Relaxed structures: Pmc21 AlInN2(010) [wurtzite (10-10)] on P63mc ZnO(0001)A

2 cells of AlInN2(010) on 4 of ZnO(0001)A, with [10-1] along [11-20]; the film is strained by +4.3% and −1.7% in the plane and −0.5% along its normal. The learned potential PET-MAD placed the film on the substrate, for up to three pairs of terminations. DFT then relaxed up to 6 Å on each side of the interface, with the rest of the substrate held and the rest of the film rigid, and the same atoms of each slab alone.

The interface (16 Al, 16 In, 32 N, 36 O and 36 Zn atoms), relaxed in r2SCAN+rVV10:
136
Lattice="6.4641 0 0 -3.232 5.5981 0 0 0 60.48" pbc="T T F"
Zn -1.613 2.806 7.835
O 1.618 0.936 8.749
O 4.848 1.049 8.666
O -0.096 3.686 8.669
O 3.323 3.684 8.671
Zn 1.617 4.67 9.071
Zn 0.112 1.802 9.442
Zn 3.119 1.806 9.442
Zn -1.619 4.796 9.447
O 1.618 4.664 11.145
O -0.006 1.868 11.386
O 3.228 1.868 11.39
O -1.617 4.663 11.39
Zn 4.846 0.889 11.936
Zn 0.039 3.752 11.938
Zn 3.193 3.752 11.939
Zn 1.614 0.933 11.98
O 1.616 0.933 13.923
O 4.848 0.933 13.923
O 0 3.732 13.923
O 3.232 3.732 13.923
Zn 0 1.866 14.548
Zn 3.232 1.866 14.548
Zn -1.616 4.665 14.548
Zn 1.616 4.665 14.548
O 0 1.866 16.524
O 3.232 1.866 16.524
O -1.616 4.665 16.524
O 1.616 4.665 16.524
Zn 1.616 0.933 17.149
Zn 4.848 0.933 17.149
Zn 0 3.732 17.149
Zn 3.232 3.732 17.149
O 1.616 0.933 19.125
O 4.848 0.933 19.125
O 0 3.732 19.125
O 3.232 3.732 19.125
Zn 0 1.866 19.75
Zn 3.232 1.866 19.75
Zn -1.616 4.665 19.75
Zn 1.616 4.665 19.75
O 0 1.866 21.726
O 3.232 1.866 21.726
O -1.616 4.665 21.726
O 1.616 4.665 21.726
Zn 1.616 0.933 22.351
Zn 4.848 0.933 22.351
Zn 0 3.732 22.351
Zn 3.232 3.732 22.351
O 1.616 0.933 24.327
O 4.848 0.933 24.327
O 0 3.732 24.327
O 3.232 3.732 24.327
Zn 0 1.866 24.952
Zn 3.232 1.866 24.952
Zn -1.616 4.665 24.952
Zn 1.616 4.665 24.952
O -0.047 1.85 26.881
O -1.653 4.633 26.881
O 1.647 4.684 26.913
O 3.283 1.896 27.04
Zn 1.575 0.91 27.372
Zn 0.008 3.737 27.504
Zn 4.931 0.868 27.694
Zn 3.217 3.838 27.694
O 1.553 0.898 29.313
Zn 3.176 1.835 29.433
O -0.003 3.732 29.355
O 4.872 0.999 29.752
O 3.3 3.722 29.752
Zn 0.125 2.011 30.142
Zn -1.429 4.703 30.142
In 4.255 0.547 31.839
In 2.599 3.414 31.839
N 0.753 2.298 31.988
N -0.867 5.103 31.988
Al 1.08 0.625 32.797
Al -0.553 3.415 32.791
N 4.225 2.441 32.874
N 2.631 5.253 32.91
N 1.821 1.053 34.494
N 0.203 3.851 34.486
Al 3.479 2.011 34.595
Al 1.864 4.81 34.613
N 4.785 0.902 35.468
N 3.172 3.696 35.468
In 0.239 2.005 35.557
In -1.377 4.804 35.557
In 4.28 0.61 37.557
N 0.745 2.292 37.635
In 2.664 3.409 37.557
N -0.871 5.091 37.635
Al 1.057 0.609 38.501
Al -0.559 3.408 38.501
N 4.232 2.453 38.655
N 2.616 5.252 38.655
N 1.81 1.053 40.181
N 0.194 3.852 40.181
Al 3.48 2.009 40.336
Al 1.864 4.808 40.336
N 4.785 0.894 41.203
N 3.169 3.693 41.203
In 0.243 2.008 41.282
In -1.373 4.808 41.282
In 4.28 0.61 43.291
In 2.664 3.409 43.291
N 0.745 2.292 43.368
N -0.871 5.091 43.368
Al 1.057 0.609 44.235
Al -0.559 3.408 44.235
N 4.232 2.453 44.388
N 2.616 5.252 44.388
N 1.81 1.053 45.915
N 0.194 3.852 45.915
Al 3.48 2.009 46.069
Al 1.864 4.808 46.069
N 4.785 0.894 46.937
N 3.169 3.693 46.937
In 0.243 2.008 47.015
In -1.373 4.808 47.015
In 4.3 0.619 49.032
In 2.684 3.418 49.032
N 0.756 2.306 49.089
N -0.86 5.105 49.089
Al 1.054 0.613 49.904
Al -0.562 3.412 49.904
N 4.247 2.455 50.124
N 2.631 5.254 50.124
N 1.795 1.04 51.648
N 0.179 3.839 51.648
Al 3.463 2.002 51.883
Al 1.847 4.801 51.883
In 0.031 1.887 52.461
In -1.585 4.686 52.461
N 4.734 0.87 52.655
N 3.118 3.668 52.655

The strained slab of Pmc21 AlInN2(010) [wurtzite (10-10)] alone (16 Al, 16 In and 32 N atoms), relaxed in r2SCAN+rVV10:
64
Lattice="6.4641 0 0 -3.232 5.5981 0 0 0 34.56" pbc="T T F"
N 0.694 2.27 6.91
N -0.922 5.069 6.91
In 4.08 0.493 7.079
In 2.464 3.292 7.079
Al 1.04 0.604 7.673
Al -0.576 3.403 7.673
N 4.217 2.438 7.914
N 2.601 5.237 7.914
N 1.816 1.051 9.443
N 0.2 3.85 9.443
Al 3.469 2.007 9.649
Al 1.853 4.806 9.649
N 4.787 0.902 10.473
In 0.25 2.014 10.525
N 3.171 3.701 10.473
In -1.366 4.812 10.525
In 4.272 0.608 12.552
N 0.737 2.291 12.629
In 2.656 3.408 12.552
N -0.879 5.09 12.629
Al 1.049 0.608 13.496
Al -0.567 3.407 13.496
N 4.224 2.452 13.649
N 2.608 5.251 13.649
N 1.802 1.052 15.176
N 0.186 3.851 15.176
Al 3.472 2.008 15.331
Al 1.856 4.807 15.331
N 4.777 0.893 16.198
N 3.161 3.692 16.198
In 0.235 2.007 16.276
In -1.381 4.806 16.276
In 4.272 0.608 18.285
In 2.656 3.408 18.285
N 0.737 2.291 18.363
N -0.879 5.09 18.363
Al 1.049 0.608 19.229
Al -0.567 3.407 19.229
N 4.224 2.452 19.383
N 2.608 5.251 19.383
N 1.802 1.052 20.91
N 0.186 3.851 20.91
Al 3.472 2.008 21.064
Al 1.856 4.807 21.064
N 4.777 0.893 21.931
N 3.161 3.692 21.931
In 0.235 2.007 22.01
In -1.381 4.806 22.01
In 4.292 0.617 24.026
In 2.676 3.416 24.026
N 0.748 2.305 24.084
N -0.868 5.104 24.084
Al 1.046 0.611 24.898
Al -0.57 3.41 24.898
N 4.239 2.454 25.119
N 2.623 5.253 25.119
N 1.787 1.039 26.642
N 0.171 3.838 26.642
Al 3.455 2.001 26.878
Al 1.839 4.8 26.878
In 0.023 1.886 27.455
In -1.593 4.685 27.455
N 4.726 0.868 27.649
N 3.11 3.667 27.649

The interface (16 Al, 16 In, 32 N, 36 O and 36 Zn atoms), relaxed in r2SCAN+rVV10:
136
Lattice="6.4641 0 0 -3.232 5.5981 0 0 0 60.48" pbc="T T F"
O 1.612 0.902 7.934
O -0.032 3.749 7.94
O 3.259 3.75 7.938
Zn -1.618 4.667 8.444
Zn 0.236 2.005 8.516
Zn 2.99 2.005 8.512
Zn 1.613 4.393 8.506
O 1.615 4.678 10.449
O -0.012 1.861 10.456
O 3.242 1.861 10.452
O -1.617 4.666 10.493
Zn 1.615 0.912 11.092
Zn 4.846 0.931 11.095
Zn -0.019 3.743 11.091
Zn 3.249 3.742 11.09
O 1.616 0.933 13.061
O 4.848 0.933 13.061
O 0 3.732 13.061
O 3.232 3.732 13.061
Zn 0 1.866 13.687
Zn 3.232 1.866 13.687
Zn -1.616 4.665 13.687
Zn 1.616 4.665 13.687
O 0 1.866 15.662
O 3.232 1.866 15.662
O -1.616 4.665 15.662
O 1.616 4.665 15.662
Zn 1.616 0.933 16.288
Zn 4.848 0.933 16.288
Zn 0 3.732 16.288
Zn 3.232 3.732 16.288
O 1.616 0.933 18.263
O 4.848 0.933 18.263
O 0 3.732 18.263
O 3.232 3.732 18.263
Zn 0 1.866 18.889
Zn 3.232 1.866 18.889
Zn -1.616 4.665 18.889
Zn 1.616 4.665 18.889
O 0 1.866 20.864
O 3.232 1.866 20.864
O -1.616 4.665 20.864
O 1.616 4.665 20.864
Zn 1.616 0.933 21.49
Zn 4.848 0.933 21.49
Zn 0 3.732 21.49
Zn 3.232 3.732 21.49
O 1.616 0.933 23.465
O 4.848 0.933 23.465
O 0 3.732 23.465
O 3.232 3.732 23.465
Zn 0 1.866 24.09
Zn 3.232 1.866 24.09
Zn -1.616 4.665 24.09
Zn 1.616 4.665 24.09
O 3.204 1.883 26.038
O -1.646 4.68 26.038
O 0.023 1.852 26.079
O 1.654 4.642 26.074
Zn 4.813 0.95 26.608
Zn -0.033 3.753 26.607
Zn 1.668 0.902 26.784
Zn 3.291 3.697 26.77
O 4.695 0.94 28.564
O -0.084 3.86 28.563
O 1.648 0.914 28.736
O 3.243 3.725 28.768
Zn 1.603 4.671 28.816
Zn -0.01 1.871 28.914
Zn 3.205 1.892 29.669
Zn -1.653 4.675 29.669
O -0.722 2.283 30.571
N 3.1 1.906 31.695
N -1.717 4.759 31.695
In 5.046 0.918 31.954
In 0.112 3.568 31.953
Al 3.468 3.596 32.536
Al 1.844 0.801 32.609
N 1.8 4.559 32.777
N 0.257 1.718 33.052
N 2.644 0.339 34.32
N 4.224 3.159 34.295
Al 1.051 4.992 34.537
Al -0.569 2.195 34.609
N 5.564 0.496 35.416
In 2.647 2.195 35.418
N 0.737 3.331 35.416
In -2.194 5.006 35.418
In 5.054 0.817 37.465
N 3.127 1.921 37.542
In 0.206 3.616 37.465
N -1.721 4.72 37.542
Al 1.826 0.809 38.409
Al 3.442 3.608 38.409
N 0.163 1.78 38.562
N 1.779 4.579 38.562
N 2.587 0.379 40.089
N 4.203 3.178 40.089
Al -0.598 2.209 40.244
Al 1.018 5.008 40.244
N 5.553 0.521 41.111
N 0.705 3.32 41.111
In 2.631 2.213 41.19
In -2.217 5.012 41.19
In 5.054 0.817 43.199
In 0.206 3.616 43.199
N 3.127 1.921 43.276
N -1.721 4.72 43.276
Al 1.826 0.809 44.142
Al 3.442 3.608 44.142
N 0.163 1.78 44.296
N 1.779 4.579 44.296
N 2.587 0.379 45.823
N 4.203 3.178 45.823
Al -0.598 2.209 45.977
Al 1.018 5.008 45.977
N 5.553 0.521 46.845
N 0.705 3.32 46.845
In 2.631 2.213 46.923
In -2.217 5.012 46.923
In 5.072 0.804 48.939
In 0.223 3.603 48.939
N 3.145 1.917 48.997
N -1.703 4.717 48.997
Al 1.828 0.813 49.811
Al 3.444 3.612 49.811
N 0.171 1.768 50.032
N 1.787 4.567 50.032
N 2.568 0.385 51.556
N 4.184 3.184 51.556
Al -0.613 2.221 51.791
Al 1.003 5.02 51.791
In 2.419 2.336 52.369
In -2.429 5.135 52.369
N 5.506 0.553 52.562
N 0.658 3.352 52.562
